Relaxed structures from a DFT study of S substituting for Si at the coincidence interface of B20 CoSi(001) with O-terminated α-quartz SiO2(0001)

They can include metastable forms and reference structures, such as a clean host or a free molecule. Learned potentials proposed many of the starting structures, and made any amorphous part.

A slab (Co81O84SSi115, net moment 17.2 μB), relaxed in r2SCAN with the first 53 atoms held:
281
Lattice="8.7644 0 0 -4.3822 17.5288 0 0 0 35.24" pbc="T T F"
Si 1.779 1.91 15.223
Si 1.935 6.838 15.227
Si 5.923 9.866 15.174
Si 1.665 12.05 15.224
Si -2.712 14.77 15.237
Si 5.79 0.029 15.268
Si 5.902 5.007 15.296
O 5.599 11.293 15.894
O 2.257 5.487 15.989
O 2.32 0.68 16.086
O -2.026 13.551 16.119
O 5.605 1.396 16.151
O 0.958 2.953 16.174
O -3.425 15.816 16.23
O 1.158 16.252 16.186
O 5.63 6.295 16.271
O 6.083 8.739 16.335
O 1.351 13.187 16.349
O 1.503 8 16.36
O 1.635 10.843 16.373
O 6.093 3.86 16.478
Si -2.283 12.115 17.011
Si 5.41 2.585 17.376
Si 5.689 7.503 17.513
Co 2.191 9.478 17.699
Si 1.246 11.928 17.727
Si 1.324 3.064 17.773
Si 1.353 16.142 17.834
Si -3.097 16.15 17.826
Co 2.169 0.791 17.932
Co 6.529 5.221 17.875
Co 2.159 5.287 17.875
Si 1.224 7.343 17.906
Co -2.199 9.685 18.043
Co 2.145 14.01 18.05
Co 6.538 0.801 18.093
Co -2.212 14.024 18.121
Si -0.047 0.686 18.599
Si -0.047 5.081 18.567
Si -0.059 9.455 18.641
Si 4.325 13.792 18.649
Co 3.506 2.916 18.703
Si 4.292 5.077 18.677
Si 4.324 9.534 18.676
Co -0.844 11.763 18.687
Si 4.316 0.619 18.761
Co 7.871 2.94 18.836
Co -0.959 7.318 18.767
Co 3.523 7.393 18.766
Si -0.055 13.936 18.759
Co 3.342 11.687 18.855
Co -0.933 16.084 18.909
Co 3.48 16.097 18.883
O 3.845 3.494 6.537
O -0.759 5.771 6.502
O 3.69 8.119 6.611
O -0.444 11.121 6.56
O -0.391 16.176 6.608
O 7.13 1.284 6.724
O 3.471 12.955 6.708
O 6.384 2.271 7.752
O 1.079 4.444 7.756
O 1.139 9.523 7.783
O 2.354 15.03 7.895
O 2.38 5.024 8.034
Si -0.19 5.531 7.994
O 1.038 14.419 8.02
Si 3.525 3.781 8.1
Si 3.524 8.789 8.071
O 2.446 10.085 8.076
Si -0.081 10.65 8.059
Si 3.441 13.762 8.104
Si -0.117 15.639 8.1
Si 7.635 1.364 8.263
O 4.829 14.46 8.539
O 0.284 1.997 8.621
O 4.853 9.467 8.68
O 0.422 6.81 8.76
O -1.326 9.938 8.791
O -1.362 14.914 8.825
O 2.882 2.528 8.907
O 4.748 4.413 8.941
O 7.405 4.907 8.921
O 2.998 7.631 9.073
O 0.456 11.795 9.058
O 0.415 16.817 9.073
O 7.341 0.172 9.296
O 2.976 12.816 9.33
Si 6.136 9.56 9.647
Si -2.73 14.595 9.6
Si 1.5 2.197 9.671
Si 6.109 4.523 9.796
Si 1.608 7.197 9.773
Si 1.656 12.222 10.036
Si 1.652 17.112 10.054
O 6.428 8.148 10.384
O -2.52 13.222 10.431
O 1.638 0.84 10.512
O 6.428 3.104 10.525
O 1.101 8.461 10.644
O 1.168 3.409 10.688
O -3.1 15.755 10.661
O 1.894 5.975 10.789
O 5.815 10.653 10.802
O 2.117 15.766 10.814
O 2.127 10.934 10.896
O 5.866 5.637 10.952
O 5.539 0.688 11.13
O 1.072 13.332 11.068
Si -2.837 12.088 11.517
Si -2.987 17.121 11.492
Si 1.47 4.673 11.628
Si 6.085 7.112 11.561
Si 1.509 9.65 11.632
Si 5.984 2.117 11.73
Si 1.545 14.664 11.841
O 4.735 7.595 12.315
O 4.553 12.427 12.31
O 0.133 10.053 12.371
O 4.405 17.282 12.362
O 4.735 2.75 12.519
O 0.102 4.934 12.455
O -1.695 17.076 12.461
O 2.693 4.413 12.647
O -1.656 12.009 12.64
O 0.276 15.274 12.616
O 7.243 1.904 12.727
O -1.482 7.05 12.665
O 2.619 9.182 12.701
O 2.723 14.293 12.889
Si 8.181 0.797 13.449
Si 3.84 8.401 13.373
Si -0.637 11.012 13.386
Si -0.649 16.324 13.413
Si 3.78 3.597 13.492
Si -0.537 6.008 13.468
Si 3.833 13.283 13.465
O 0.702 1.519 14.086
O 0.283 17.454 14.11
O 0.656 6.791 14.221
O 4.749 9.492 14.164
O 0.44 11.907 14.206
O 4.72 4.654 14.304
O 4.942 14.137 14.267
O -1.428 10.051 14.431
O 3.053 2.634 14.542
O 3.242 7.378 14.458
O 3.067 12.247 14.476
O -1.493 15.45 14.474
O 7.266 0.055 14.584
O 7.303 5.211 14.551
Co 1.252 2.034 20.023
Si 6.476 4.248 20.006
Si 2.147 4.277 20.017
Co 5.618 6.395 20.035
Si 2.136 8.649 20.03
Co 1.222 10.75 19.996
Co 5.621 2.05 20.085
Co 1.255 6.406 20.056
Si 6.48 8.627 20.068
Co 5.625 10.806 20.119
Si -2.286 12.989 20.098
Si 2.108 13.035 20.115
Co -3.167 15.179 20.122
Si -2.279 17.413 20.116
Si 2.131 17.414 20.125
Co 1.239 15.19 20.169
Si 3.477 2.073 20.884
Si 7.875 2.07 20.9
Co 4.373 4.194 20.946
Si -0.892 6.439 20.859
Si 3.489 6.448 20.878
Si -0.912 10.831 20.863
Si 3.485 10.824 20.913
Si 3.489 15.206 20.947
Co 0.023 4.189 20.966
Co 0.009 8.588 20.971
Co 4.383 8.58 20.978
Co 0.007 12.946 21.001
Co 4.361 12.951 21.036
Si -0.914 15.202 20.969
Co 0.01 17.351 21.041
Co 4.376 17.356 21.031
Co 2.177 5.115 22.218
Co 6.566 5.112 22.179
Co -2.208 9.502 22.227
Co 2.175 9.527 22.222
Co 2.164 0.756 22.251
Co 6.57 0.761 22.268
Si 1.309 2.881 22.3
Si 5.667 2.891 22.288
Si 5.69 7.245 22.275
Si 1.309 7.252 22.273
Si 1.285 11.633 22.319
Si 5.704 11.646 22.331
Co -2.215 13.877 22.273
Co 2.193 13.881 22.28
Si -3.093 16.02 22.343
Si 1.295 16.03 22.37
Co 7.792 2.953 23.15
Si -0.072 5.086 23.086
Si 4.309 5.068 23.09
Co -0.939 7.311 23.123
Co 3.442 7.306 23.137
Si 4.321 9.448 23.115
Si -0.087 9.473 23.11
Si -0.073 13.835 23.142
Si -0.073 0.695 23.162
Si 4.271 0.69 23.173
Co 3.437 2.929 23.168
Co -0.932 11.682 23.193
Co 3.415 11.703 23.186
Si 4.324 13.833 23.172
Co -0.971 16.101 23.186
Co 3.423 16.077 23.203
Co 5.602 2.012 24.409
Co 1.249 6.383 24.412
Co 5.634 6.368 24.409
Co 1.292 10.731 24.443
Co 1.236 2.017 24.453
Si 2.12 4.236 24.493
Si 6.51 4.26 24.521
Si 2.153 8.612 24.474
Si 6.512 8.606 24.482
Co 5.63 10.757 24.451
Co 1.297 15.13 24.47
Co -3.154 15.151 24.494
Si -2.235 12.994 24.575
Si 2.143 12.964 24.636
Si -2.289 17.379 24.614
Si 2.101 17.389 24.599
Si -0.925 15.147 25.204
Si 3.471 2.071 25.34
Si 7.873 2.111 25.297
Co -0.009 4.241 25.33
Co 4.377 4.216 25.338
Si 3.523 6.43 25.307
Si -0.872 6.458 25.304
Co 4.381 8.544 25.327
Co -0.002 8.6 25.292
Si 3.511 10.811 25.343
Co -0.02 13.024 25.342
Si -0.778 10.866 25.448
Co 4.403 12.937 25.398
Si 3.521 15.125 25.404
Co 4.305 17.39 25.36
Co -0.035 17.348 25.453
Co 6.48 1.004 26.635
Co 2.175 5.154 26.575
Co 6.566 5.196 26.611
Si 1.308 7.342 26.645
Co 2.264 9.447 26.628
Co -2.229 9.49 26.559
Co 2.138 0.797 26.701
Co 2.172 13.742 26.835
Co -2.213 13.922 26.768
Co 2.193 16.28 26.788
Si 1.251 2.965 26.886
Si 5.664 7.267 26.9
Si 5.738 11.617 26.906
Si 5.627 3.081 27.014
Co 0.95 11.386 27.028
Co 0.21 15.155 27.096
Co -3.911 16.042 27.315
Si -0.121 0.853 27.439
Co 7.839 3.017 27.447
Si -1.635 16.29 27.378
Si 4.364 0.891 27.501
Co 3.431 3.012 27.471
Si 4.305 5.155 27.53
Co 3.435 7.284 27.485
Co -0.845 7.359 27.487
Si 4.421 9.411 27.506
Si -0.202 9.513 27.477
Co 3.52 11.582 27.454
Si -0.068 5.096 27.593
Si -0.294 13.048 27.626
Si 4.436 13.647 27.624
S 2.076 10.568 28.634
Si 2.898 15.217 28.602
Si 1.625 6.324 28.748

A slab (Co81O84SSi115, net moment 18.2 μB), relaxed in r2SCAN with the first 53 atoms held:
281
Lattice="8.7644 0 0 -4.3822 17.5288 0 0 0 35.24" pbc="T T F"
Si 1.779 1.91 15.223
Si 1.935 6.838 15.227
Si 5.923 9.866 15.174
Si 1.665 12.05 15.224
Si -2.712 14.77 15.237
Si 5.79 0.029 15.268
Si 5.902 5.007 15.296
O 5.599 11.293 15.894
O 2.257 5.487 15.989
O 2.32 0.68 16.086
O -2.026 13.551 16.119
O 5.605 1.396 16.151
O 0.958 2.953 16.174
O -3.425 15.816 16.23
O 1.158 16.252 16.186
O 5.63 6.295 16.271
O 6.083 8.739 16.335
O 1.351 13.187 16.349
O 1.503 8 16.36
O 1.635 10.843 16.373
O 6.093 3.86 16.478
Si -2.283 12.115 17.011
Si 5.41 2.585 17.376
Si 5.689 7.503 17.513
Co 2.191 9.478 17.699
Si 1.246 11.928 17.727
Si 1.324 3.064 17.773
Si 1.353 16.142 17.834
Si -3.097 16.15 17.826
Co 2.169 0.791 17.932
Co 6.529 5.221 17.875
Co 2.159 5.287 17.875
Si 1.224 7.343 17.906
Co -2.199 9.685 18.043
Co 2.145 14.01 18.05
Co 6.538 0.801 18.093
Co -2.212 14.024 18.121
Si -0.047 0.686 18.599
Si -0.047 5.081 18.567
Si -0.059 9.455 18.641
Si 4.325 13.792 18.649
Co 3.506 2.916 18.703
Si 4.292 5.077 18.677
Si 4.324 9.534 18.676
Co -0.844 11.763 18.687
Si 4.316 0.619 18.761
Co 7.871 2.94 18.836
Co -0.959 7.318 18.767
Co 3.523 7.393 18.766
Si -0.055 13.936 18.759
Co 3.342 11.687 18.855
Co -0.933 16.084 18.909
Co 3.48 16.097 18.883
O 3.846 3.495 6.538
O -0.761 5.773 6.503
O 3.69 8.121 6.61
O -0.446 11.12 6.559
O -0.393 16.168 6.604
O 7.129 1.285 6.724
O 3.471 12.948 6.712
O 6.383 2.272 7.752
O 1.078 4.445 7.754
O 1.139 9.523 7.782
O 2.356 15.032 7.896
O 2.378 5.023 8.036
Si -0.191 5.531 7.994
O 1.039 14.419 8.012
Si 3.523 3.781 8.101
Si 3.524 8.79 8.07
O 2.446 10.085 8.077
Si -0.081 10.649 8.058
Si 3.441 13.761 8.104
Si -0.118 15.637 8.098
Si 7.634 1.365 8.263
O 4.828 14.461 8.538
O 0.283 1.997 8.622
O 4.853 9.467 8.681
O 0.421 6.808 8.762
O -1.326 9.937 8.79
O -1.362 14.913 8.825
O 2.881 2.526 8.904
O 4.745 4.412 8.944
O 7.403 4.906 8.919
O 2.997 7.631 9.071
O 0.456 11.795 9.057
O 0.414 16.816 9.071
O 7.339 0.172 9.296
O 2.975 12.816 9.331
Si 6.136 9.559 9.647
Si -2.731 14.595 9.599
Si 1.499 2.197 9.671
Si 6.108 4.523 9.797
Si 1.609 7.196 9.773
Si 1.655 12.222 10.035
Si 1.65 17.112 10.053
O 6.428 8.147 10.384
O -2.522 13.221 10.43
O 1.637 0.84 10.513
O 6.428 3.104 10.525
O 1.101 8.461 10.643
O 1.17 3.41 10.687
O -3.1 15.754 10.66
O 1.896 5.976 10.79
O 5.816 10.652 10.802
O 2.115 15.767 10.815
O 2.125 10.935 10.896
O 5.867 5.636 10.953
O 5.536 0.688 11.128
O 1.07 13.333 11.066
Si -2.837 12.087 11.517
Si -2.987 17.121 11.492
Si 1.471 4.673 11.628
Si 6.085 7.111 11.561
Si 1.509 9.65 11.632
Si 5.983 2.116 11.729
Si 1.545 14.664 11.841
O 4.735 7.594 12.315
O 4.554 12.424 12.312
O 0.133 10.051 12.372
O 4.407 17.28 12.364
O 4.735 2.751 12.518
O 0.102 4.936 12.453
O -1.694 17.075 12.459
O 2.692 4.413 12.649
O -1.654 12.009 12.638
O 0.277 15.272 12.62
O 7.242 1.901 12.726
O -1.482 7.051 12.666
O 2.62 9.182 12.7
O 2.725 14.291 12.886
Si 8.182 0.796 13.449
Si 3.84 8.4 13.373
Si -0.637 11.012 13.385
Si -0.649 16.324 13.414
Si 3.78 3.597 13.492
Si -0.537 6.008 13.468
Si 3.833 13.282 13.465
O 0.701 1.519 14.086
O 0.284 17.455 14.11
O 0.656 6.79 14.222
O 4.75 9.492 14.163
O 0.441 11.906 14.206
O 4.72 4.654 14.304
O 4.942 14.137 14.266
O -1.428 10.052 14.431
O 3.054 2.633 14.542
O 3.242 7.378 14.458
O 3.067 12.247 14.477
O -1.493 15.451 14.475
O 7.267 0.055 14.585
O 7.304 5.211 14.552
Co 1.251 2.033 20.024
Si 6.478 4.249 20.009
Si 2.145 4.279 20.018
Co 5.621 6.395 20.032
Si 2.136 8.648 20.031
Co 1.223 10.748 19.996
Co 5.621 2.05 20.086
Co 1.258 6.41 20.052
Si 6.484 8.627 20.068
Co 5.625 10.804 20.12
Si -2.288 12.989 20.098
Si 2.109 13.035 20.116
Co -3.168 15.181 20.12
Si -2.28 17.413 20.115
Si 2.131 17.414 20.125
Co 1.239 15.189 20.17
Si 3.477 2.075 20.884
Si 7.875 2.072 20.902
Co 4.373 4.195 20.946
Si -0.889 6.438 20.858
Si 3.49 6.446 20.873
Si -0.91 10.831 20.864
Si 3.486 10.824 20.916
Si 3.489 15.204 20.947
Co 0.022 4.189 20.965
Co 0.007 8.587 20.975
Co 4.387 8.582 20.978
Co 0.01 12.944 21.002
Co 4.359 12.949 21.036
Si -0.917 15.203 20.968
Co 0.009 17.351 21.042
Co 4.377 17.357 21.032
Co 2.181 5.115 22.223
Co 6.567 5.116 22.182
Co -2.2 9.502 22.23
Co 2.178 9.518 22.218
Co 2.163 0.762 22.25
Co 6.571 0.76 22.268
Si 1.309 2.887 22.302
Si 5.668 2.892 22.287
Si 1.311 7.248 22.268
Si 5.698 7.249 22.273
Si 1.288 11.628 22.323
Si 5.702 11.645 22.334
Co -2.217 13.877 22.271
Co 2.192 13.88 22.282
Si -3.094 16.019 22.34
Si 1.296 16.031 22.37
Co 7.792 2.95 23.149
Si -0.072 5.085 23.086
Si 4.313 5.071 23.087
Co -0.934 7.318 23.135
Co 3.448 7.301 23.12
Si -0.08 9.462 23.121
Si 4.322 9.45 23.116
Si -0.074 13.842 23.132
Si -0.073 0.696 23.165
Si 4.272 0.691 23.172
Co 3.44 2.926 23.168
Co -0.931 11.677 23.188
Co 3.415 11.701 23.198
Si 4.323 13.83 23.173
Co -0.975 16.108 23.182
Co 3.423 16.076 23.204
Co 5.604 2.012 24.409
Co 1.252 6.376 24.405
Co 5.639 6.382 24.408
Co 1.288 10.705 24.441
Co 1.238 2.022 24.454
Si 2.127 4.238 24.5
Si 6.51 4.265 24.508
Si 2.158 8.588 24.466
Si 6.539 8.625 24.502
Co 5.637 10.756 24.455
Co 1.298 15.13 24.469
Co -3.153 15.155 24.488
Si -2.237 12.998 24.567
Si 2.143 12.959 24.644
Si -2.29 17.384 24.616
Si 2.101 17.385 24.6
Si -0.93 15.156 25.2
Si 3.47 2.073 25.343
Si 7.875 2.109 25.293
Co -0.002 4.244 25.326
Co 4.374 4.217 25.317
Si 3.525 6.432 25.293
Si -0.857 6.472 25.331
Co 0.029 8.569 25.346
Co 4.405 8.559 25.311
Co -0.033 13.042 25.32
Si 3.509 10.805 25.371
Si -0.777 10.876 25.431
Co 4.411 12.94 25.395
Si 3.526 15.118 25.408
Co 4.304 17.387 25.362
Co -0.036 17.352 25.454
Co 6.476 1.002 26.633
Co 2.146 5.166 26.579
Co 6.573 5.192 26.58
Co 2.232 9.393 26.594
Co -2.16 9.532 26.583
Co 2.136 0.799 26.708
Si 1.324 7.262 26.785
Si 5.701 7.31 26.849
Co 2.166 13.731 26.847
Co -2.201 13.922 26.771
Co 2.203 16.282 26.793
Si 1.252 2.978 26.909
Co 1.151 11.493 26.866
Si 5.742 11.621 26.923
Si 5.627 3.091 27.003
Co 0.216 15.162 27.088
Co -3.913 16.033 27.329
Si -0.124 0.855 27.433
Co 7.838 3.027 27.424
Si -1.634 16.289 27.384
Si 4.364 0.899 27.5
Co 3.43 3.021 27.465
Si 4.307 5.154 27.493
Co 3.518 7.325 27.458
Si 4.406 9.456 27.508
Si -0.049 9.564 27.53
Co 3.5 11.57 27.493
Si -0.051 5.097 27.624
Co -0.863 7.436 27.557
Si -0.258 13.037 27.607
Si 4.434 13.639 27.625
Si 2.888 15.214 28.612
Si 2.01 10.375 28.759
S -0.067 6.441 29.297

A slab (Co81O84SSi115, net moment 13 μB), relaxed in r2SCAN with the first 53 atoms held:
281
Lattice="8.7644 0 0 -4.3822 17.5288 0 0 0 35.24" pbc="T T F"
Si 1.779 1.91 15.223
Si 1.935 6.838 15.227
Si 5.923 9.866 15.174
Si 1.665 12.05 15.224
Si -2.712 14.77 15.237
Si 5.79 0.029 15.268
Si 5.902 5.007 15.296
O 5.599 11.293 15.894
O 2.257 5.487 15.989
O 2.32 0.68 16.086
O -2.026 13.551 16.119
O 5.605 1.396 16.151
O 0.958 2.953 16.174
O -3.425 15.816 16.23
O 1.158 16.252 16.186
O 5.63 6.295 16.271
O 6.083 8.739 16.335
O 1.351 13.187 16.349
O 1.503 8 16.36
O 1.635 10.843 16.373
O 6.093 3.86 16.478
Si -2.283 12.115 17.011
Si 5.41 2.585 17.376
Si 5.689 7.503 17.513
Co 2.191 9.478 17.699
Si 1.246 11.928 17.727
Si 1.324 3.064 17.773
Si 1.353 16.142 17.834
Si -3.097 16.15 17.826
Co 2.169 0.791 17.932
Co 6.529 5.221 17.875
Co 2.159 5.287 17.875
Si 1.224 7.343 17.906
Co -2.199 9.685 18.043
Co 2.145 14.01 18.05
Co 6.538 0.801 18.093
Co -2.212 14.024 18.121
Si -0.047 0.686 18.599
Si -0.047 5.081 18.567
Si -0.059 9.455 18.641
Si 4.325 13.792 18.649
Co 3.506 2.916 18.703
Si 4.292 5.077 18.677
Si 4.324 9.534 18.676
Co -0.844 11.763 18.687
Si 4.316 0.619 18.761
Co 7.871 2.94 18.836
Co -0.959 7.318 18.767
Co 3.523 7.393 18.766
Si -0.055 13.936 18.759
Co 3.342 11.687 18.855
Co -0.933 16.084 18.909
Co 3.48 16.097 18.883
O 3.846 3.487 6.537
O -0.756 5.768 6.502
O 3.687 8.126 6.61
O -0.448 11.112 6.556
O -0.42 16.075 6.574
O 7.14 1.263 6.73
O 3.515 12.85 6.783
O 6.397 2.262 7.749
O 1.088 4.447 7.754
O 1.149 9.532 7.791
O 1.084 14.442 7.925
O 2.405 15.055 7.934
O 2.389 5.027 8.033
Si -0.182 5.531 7.992
Si 3.532 3.784 8.1
Si 3.531 8.798 8.07
O 2.456 10.096 8.079
Si -0.074 10.658 8.057
Si 3.466 13.757 8.114
Si -0.101 15.623 8.086
Si 7.649 1.361 8.267
O 4.852 14.47 8.533
O 0.299 1.998 8.614
O 4.867 9.466 8.674
O 0.43 6.812 8.756
O -1.313 9.949 8.804
O -1.335 14.916 8.844
O 2.893 2.534 8.913
O 4.759 4.418 8.933
O 7.416 4.906 8.923
O 0.467 11.816 9.04
O 0.448 16.806 9.043
O 3.003 7.64 9.073
O 7.361 0.18 9.313
O 2.984 12.824 9.345
Si 6.143 9.564 9.648
Si -2.714 14.599 9.604
Si 1.508 2.201 9.672
Si 6.116 4.526 9.795
Si 1.614 7.2 9.771
Si 1.657 12.228 10.036
Si 1.662 17.111 10.049
O 6.434 8.153 10.387
O -2.514 13.225 10.435
O 1.643 0.844 10.515
O 6.43 3.107 10.525
O 1.102 8.46 10.645
O 1.17 3.412 10.686
O -3.091 15.758 10.662
O 1.9 5.977 10.786
O 5.812 10.656 10.802
O 2.12 15.774 10.826
O 5.87 5.641 10.948
O 2.116 10.937 10.896
O 5.528 0.69 11.113
O 1.068 13.342 11.062
Si -2.836 12.09 11.518
Si -2.983 17.125 11.493
Si 1.472 4.677 11.626
Si 6.086 7.115 11.561
Si 1.506 9.649 11.633
Si 5.979 2.114 11.723
Si 1.545 14.667 11.845
O 4.733 7.597 12.311
O 4.553 12.429 12.31
O 0.13 10.048 12.373
O 4.409 17.281 12.364
O 4.732 2.75 12.514
O 0.103 4.941 12.45
O -1.692 17.081 12.463
O 2.692 4.415 12.648
O -1.656 12.008 12.641
O 0.274 15.273 12.621
O 7.237 1.895 12.72
O -1.484 7.052 12.669
O 2.62 9.186 12.7
O 2.72 14.289 12.892
Si 8.181 0.795 13.448
Si 3.84 8.402 13.371
Si -0.637 11.011 13.387
Si -0.649 16.326 13.415
Si 3.779 3.596 13.49
Si -0.538 6.009 13.468
Si 3.833 13.282 13.467
O 0.699 1.521 14.087
O 0.284 17.456 14.11
O 0.655 6.791 14.222
O 4.75 9.492 14.162
O 0.442 11.906 14.204
O 4.721 4.652 14.303
O 4.941 14.137 14.267
O -1.427 10.051 14.434
O 3.053 2.633 14.54
O 3.241 7.379 14.456
O 3.068 12.245 14.478
O -1.494 15.452 14.476
O 7.267 0.054 14.585
O 7.304 5.21 14.551
Co 1.252 2.032 20.024
Si 6.476 4.245 20.004
Si 2.142 4.279 20.014
Co 1.257 6.417 20.047
Co 5.619 6.392 20.029
Si 2.137 8.652 20.027
Co 1.221 10.751 19.993
Co 5.621 2.047 20.087
Si 6.476 8.625 20.06
Co 5.627 10.809 20.121
Si -2.283 12.993 20.102
Si 2.109 13.039 20.119
Co -3.165 15.179 20.128
Si -2.278 17.412 20.119
Si 2.13 17.412 20.128
Co 1.24 15.189 20.176
Si -0.891 6.431 20.847
Si 3.476 2.07 20.884
Si 7.875 2.067 20.901
Co 4.375 4.193 20.943
Si 3.489 6.449 20.868
Si -0.913 10.837 20.861
Si 3.487 10.826 20.915
Co 0.019 4.186 20.959
Co 0 8.587 20.964
Co 4.385 8.584 20.97
Co 0.008 12.945 21.01
Co 4.363 12.956 21.035
Si -0.91 15.201 20.976
Si 3.487 15.207 20.953
Co 0.01 17.347 21.049
Co 4.379 17.353 21.038
Co 2.185 5.118 22.212
Co 6.56 5.118 22.173
Co -2.195 9.492 22.216
Co 2.169 9.52 22.209
Co 2.166 0.753 22.261
Co 6.571 0.758 22.273
Si 1.306 2.88 22.294
Si 5.664 2.885 22.288
Si 1.311 7.256 22.256
Si 5.69 7.25 22.264
Si 1.29 11.631 22.317
Si 5.704 11.647 22.332
Co -2.205 13.877 22.285
Co 2.187 13.882 22.296
Si -3.083 16.021 22.352
Si 1.295 16.027 22.386
Co 7.788 2.954 23.149
Si -0.076 5.081 23.069
Si 4.309 5.065 23.082
Co -0.944 7.319 23.12
Co 3.44 7.31 23.124
Si -0.072 9.464 23.094
Si 4.321 9.454 23.099
Si -0.073 0.695 23.17
Si 4.272 0.69 23.181
Co 3.439 2.921 23.161
Co -0.934 11.688 23.205
Co 3.422 11.704 23.182
Si -0.066 13.82 23.176
Si 4.333 13.837 23.167
Co -0.959 16.091 23.213
Co 3.424 16.075 23.215
Co 5.603 2.02 24.413
Co 1.238 6.383 24.37
Co 5.626 6.379 24.396
Co 1.258 10.74 24.436
Co 1.234 2.028 24.455
Si 2.116 4.239 24.454
Si 6.504 4.269 24.511
Si 2.135 8.61 24.468
Si 6.527 8.618 24.496
Co 5.629 10.755 24.459
Co -3.13 15.145 24.503
Co 1.288 15.117 24.516
Si -2.225 12.989 24.594
Si 2.143 12.977 24.604
Si -2.282 17.389 24.63
Si 2.111 17.408 24.607
Si -0.914 15.151 25.244
Si 7.872 2.129 25.299
Co 4.369 4.227 25.327
Co -0.014 4.263 25.318
Si -0.863 6.475 25.302
Si 3.498 6.458 25.275
Co -0.007 8.59 25.277
Co 4.403 8.555 25.288
Si 3.524 10.787 25.317
Si 3.468 2.1 25.352
Si -0.861 10.76 25.354
Co 4.404 12.948 25.389
Si 3.551 15.14 25.4
Co 4.308 17.408 25.373
Co -0.001 12.949 25.465
Co -0.025 17.385 25.465
Co 2.137 5.188 26.505
Co 2.224 9.475 26.525
Co 6.557 5.21 26.595
Co -2.305 9.464 26.645
Co 2.139 0.827 26.717
Co 6.477 1.038 26.654
Si 1.255 7.349 26.786
Si 5.61 7.255 26.804
Co 2.159 13.761 26.817
Co -2.147 13.929 26.809
Co 2.279 16.326 26.793
Si 1.233 2.984 26.87
Si 1.239 11.445 26.859
Si 5.635 11.614 26.906
Si 5.618 3.1 26.994
Co 0.264 15.301 27.108
Si -0.128 0.879 27.446
Co 7.843 3.079 27.45
Co 3.407 7.286 27.448
Co -3.894 16.043 27.363
Si -1.633 16.324 27.419
Si 4.352 0.924 27.515
Co 3.397 3.09 27.499
Si 4.347 5.184 27.491
Co -0.944 7.455 27.457
Si 4.26 9.424 27.502
Co 3.453 11.607 27.482
Si -0.046 5.214 27.57
Co -0.964 11.375 27.553
Si 4.415 13.677 27.607
Si -0.023 13.307 27.897
S -1.049 9.418 28.428
Si 2.837 15.217 28.636
Si 2.314 5.704 28.77
